Relaxed point defects in Zr32N43 (C2/m)

Each is one defect in a periodic cell, named by the atoms that it adds and removes. Nearby atoms may have rearranged, and its site needn't be the most stable one. Unless it was free, the lattice is the bulk crystal's, which may come from another functional.

One interstitial H atom (HN86Zr64), relaxed in r2SCAN with the lattice free:
151
Lattice="-5.3569 1.6239 -0.0003 0 -6.4955 0.0002 1.7638 -1.6255 58.786" pbc="T T T"
N -5.338 -1.623 0.013
Zr -1.437 -4.827 0.679
Zr -1.414 -1.67 0.703
N -2.782 -3.244 1.142
N -2.769 0 1.141
N -1.263 -4.868 2.879
N -1.256 -1.627 2.877
Zr -2.598 -3.247 3.236
Zr -2.595 0.001 3.209
N -4.016 -4.87 4.152
N -4.013 -1.625 4.158
Zr -0.104 -4.872 4.722
Zr -0.1 -1.623 4.722
N -1.561 -3.247 5.331
N -1.555 0 5.337
Zr -2.964 -4.872 6.225
Zr -2.964 -1.622 6.222
N -4.317 -3.248 6.593
N -4.316 0.001 6.592
N -2.825 -4.871 8.355
N -2.826 -1.624 8.355
Zr -4.174 -3.247 8.704
Zr -4.173 0 8.706
N -0.224 -6.495 9.62
N -0.224 -3.247 9.62
Zr -1.675 -4.871 10.209
Zr -1.675 -1.623 10.209
N -3.125 -3.247 10.806
N -3.125 0.001 10.806
Zr -4.533 -4.871 11.707
Zr -4.533 -1.624 11.707
N -0.524 -4.871 12.068
N -0.524 -1.624 12.068
N -4.39 -4.871 13.832
N -4.39 -1.623 13.832
Zr -0.38 -4.871 14.187
Zr -0.38 -1.623 14.187
N -1.788 -3.247 15.096
N -1.788 0 15.096
Zr -3.239 -4.871 15.688
Zr -3.239 -1.623 15.688
N -4.689 -3.247 16.282
N -4.689 0 16.282
Zr -0.74 -6.495 17.187
Zr -0.74 -3.247 17.187
N -2.088 -4.871 17.546
N -2.088 -1.623 17.546
N -0.596 -6.495 19.31
N -0.596 -3.247 19.31
Zr -1.943 -4.871 19.667
Zr -1.943 -1.623 19.666
N -3.351 -3.247 20.574
N -3.351 0 20.574
Zr 0.555 -6.495 21.167
Zr 0.555 -3.247 21.167
N -0.895 -4.871 21.761
N -0.895 -1.623 21.761
Zr -2.303 -3.247 22.667
Zr -2.303 0.001 22.667
N -3.651 -4.871 23.024
N -3.651 -1.623 23.024
N -2.159 -3.247 24.789
N -2.159 0.001 24.789
Zr -3.506 -4.871 25.146
Zr -3.506 -1.623 25.146
N 0.443 -4.871 26.053
N 0.443 -1.623 26.053
Zr -1.008 -6.495 26.646
Zr -1.008 -3.247 26.646
N -2.458 -4.871 27.239
N -2.458 -1.623 27.239
Zr -3.866 -3.247 28.146
Zr -3.866 0.001 28.146
N 0.143 -6.495 28.503
N 0.143 -3.247 28.503
N -3.722 -3.247 30.268
N -3.722 0.001 30.268
Zr 0.287 -6.495 30.625
Zr 0.287 -3.247 30.625
N -1.121 -4.871 31.532
N -1.121 -1.623 31.532
Zr -2.571 -3.247 32.125
Zr -2.571 0.001 32.125
N -4.022 -4.871 32.718
N -4.022 -1.623 32.718
Zr -0.073 -4.871 33.625
Zr -0.073 -1.623 33.625
N -1.42 -6.495 33.982
N -1.42 -3.247 33.982
N 0.072 -4.871 35.747
N 0.072 -1.623 35.746
Zr -1.276 -6.494 36.104
Zr -1.276 -3.247 36.104
N -2.684 -4.871 37.01
N -2.684 -1.623 37.01
Zr -4.134 -3.246 37.604
Zr -4.134 0.001 37.604
N -0.228 -6.494 38.197
N -0.228 -3.247 38.196
Zr -1.636 -4.87 39.104
Zr -1.636 -1.623 39.104
N -2.983 -3.247 39.461
N -2.983 0.001 39.46
N -1.491 -4.87 41.225
N -1.491 -1.623 41.225
Zr -2.839 -3.247 41.584
Zr -2.839 0.001 41.583
N 1.11 -6.494 42.489
N 1.11 -3.247 42.489
Zr -0.34 -4.87 43.083
Zr -0.34 -1.622 43.083
N -1.791 -6.494 43.675
N -1.791 -3.246 43.674
Zr -3.199 -4.87 44.584
Zr -3.199 -1.623 44.584
N 0.811 -4.87 44.939
N 0.811 -1.623 44.939
N -3.055 -4.87 46.703
N -3.055 -1.623 46.703
Zr 0.954 -4.87 47.064
Zr 0.954 -1.623 47.064
N -0.454 -6.495 47.965
N -0.454 -3.246 47.964
Zr -1.904 -4.87 48.562
Zr -1.904 -1.622 48.561
N -3.354 -3.247 49.151
N -3.355 0.002 49.151
Zr 0.594 -6.494 50.066
Zr 0.595 -3.247 50.067
N -0.752 -4.87 50.415
N -0.755 -1.623 50.416
N 0.737 -6.496 52.178
N 0.738 -3.244 52.178
Zr -0.616 -4.871 52.55
Zr -0.616 -1.622 52.545
N -2.023 -6.493 53.432
N -2.02 -3.246 53.434
Zr -3.48 -4.87 54.049
Zr -3.475 -1.623 54.051
N 0.434 -4.869 54.609
N 0.439 -1.623 54.626
Zr -0.986 -3.248 55.536
Zr -0.988 -6.493 55.558
N -2.323 -4.868 55.891
N -2.316 -1.624 55.889
N -0.793 -6.494 57.63
N -0.78 -3.249 57.619
H 1.219 -1.635 57.673
Zr -2.135 -4.829 58.081
Zr -2.117 -1.662 58.104
N 1.706 -1.626 58.586
